Relaxed structures from a DFT study of these cases:
- atomic O on the Co/Si-terminated CoSi(100) surface; 1.3 O atoms/nm²
- subsurface interstitial O under the Co/Si-terminated CoSi(100) surface; 1.3 O atoms/nm²
- inward diffusion of O at the Co/Si-terminated CoSi(100) surface; 1.3 O atoms/nm²
- outward diffusion of O at the Co/Si-terminated CoSi(100) surface; 1.3 O atoms/nm²
- the transition state for diffusion of O into the Co/Si-terminated CoSi(100) surface; 1.3 O atoms/nm²

They can include metastable forms, forms that only their symmetry keeps from distorting, and reference structures, such as a clean host or a free molecule. Many lattices were held, and may come from another functional. Learned potentials proposed many of the starting structures, and made any amorphous part.

A slab (40 Co, 1 O and 40 Si atoms), relaxed in rev-vdW-DF2 with the first 24 atoms held:
81
Lattice="8.833 0 0 0 8.833 0 0 0 23.3" pbc="T T F"
Co 3.776 1.568 5.5
Co 8.193 1.568 5.5
Co 3.776 5.985 5.5
Co 8.193 5.985 5.5
Si 2.903 3.722 5.555
Si 7.319 3.722 5.555
Si 2.903 8.139 5.555
Si 7.319 8.139 5.555
Si 1.514 1.514 6.374
Si 5.93 1.514 6.374
Co 0.64 3.776 6.428
Co 5.056 3.776 6.428
Si 1.514 5.93 6.374
Si 5.93 5.93 6.374
Co 0.64 8.193 6.428
Co 5.056 8.193 6.428
Co 2.848 2.848 7.708
Co 7.265 2.848 7.708
Co 2.848 7.265 7.708
Co 7.265 7.265 7.708
Si 3.722 0.695 7.763
Si 8.139 0.695 7.763
Si 3.722 5.111 7.763
Si 8.139 5.111 7.763
Co 1.579 0.632 8.638
Co 5.988 0.627 8.631
Si 0.693 2.893 8.571
Si 5.1 2.896 8.566
Co 1.575 5.043 8.641
Co 5.992 5.056 8.629
Si 0.692 7.311 8.565
Si 5.103 7.307 8.564
Co 8.212 1.547 9.912
Co 3.767 1.55 9.924
Si 7.336 3.719 9.936
Co 3.774 5.974 9.922
Co 8.206 5.977 9.922
Si 2.896 3.704 9.981
Si 2.902 8.125 9.979
Si 7.329 8.13 9.974
Si 1.503 1.514 10.809
Si 5.901 1.476 10.771
Co 5.043 3.778 10.816
Si 1.525 5.915 10.801
Si 5.935 5.921 10.787
Co 0.656 8.174 10.836
Co 5.059 8.166 10.836
Co 0.642 3.752 10.88
Co 7.175 2.815 11.987
Co 2.89 2.83 12.139
Co 2.851 7.268 12.142
Co 7.278 7.26 12.127
Si 3.734 0.667 12.21
Si 8.151 0.658 12.208
Si 3.739 5.093 12.188
Si 8.145 5.129 12.173
Co 6.015 0.619 13.039
Co 1.544 0.712 13.05
Si 5.141 2.897 13.016
Co 1.599 5.055 13.043
Co 5.999 5.082 13.011
Si 0.717 7.327 13.012
Si 5.122 7.301 12.999
Si 0.818 2.93 13.14
O 7.973 2.949 13.723
Co 3.769 1.544 14.335
Co 3.768 5.951 14.315
Co 8.213 5.969 14.337
Co 8.123 1.243 14.548
Si 2.991 3.712 14.529
Si 2.913 8.149 14.531
Si 7.303 8.023 14.636
Co 5.195 3.735 15.147
Si 7.404 3.964 15.072
Co 0.735 8.169 15.135
Co 5.085 8.174 15.122
Si 5.887 1.522 15.228
Si 5.891 6.003 15.18
Si 1.576 6.062 15.182
Si 1.551 1.568 15.265
Co 0.88 3.896 15.339
